Relaxed surfaces of SiP2O8H2 (P1)

Miller indices refer to the conventional cell with roughly a = 4.5 Å, b = 4.5 Å, c = 6.9 Å, alpha = 90.0°, beta = 90.0°, gamma = 120.0°. A slab's termination, or an adsorbate's site, needn't be the most stable one. Unless it was free, the lattice is the bulk crystal's, which may come from another functional.

A (001) slab (4 H, 16 O, 4 P and 2 Si atoms), relaxed in r2SCAN+rVV10 with the first 12 atoms held:
26
Lattice="4.6712 0 0 2.3145 4.0717 0 0 0 27.8618" pbc="T T F"
O 4.894 3.384 11.346
O 4.482 0.892 11.375
O 2.532 2.523 11.369
P 3.968 2.261 11.779
O 3.929 2.282 13.362
H 4.567 1.657 13.791
H 3.499 3.755 14.071
O 0.931 0.539 14.504
P 0.966 0.482 16.085
O 2.405 0.222 16.495
O 5.131 1.853 16.486
O 2.362 3.426 16.519
H 1.89 0.121 6.907
O 1.631 0.969 7.286
P 1.652 0.924 8.871
O 3.089 0.667 9.294
O 5.818 2.296 9.266
O 3.046 3.869 9.306
Si 6.304 3.627 10.326
Si 5.62 3.191 17.537
O 3.797 0.464 18.57
O 1.842 2.083 18.59
O 4.215 2.948 18.563
P 3.28 1.829 18.992
O 3.229 1.842 20.576
H 4.087 1.622 20.957
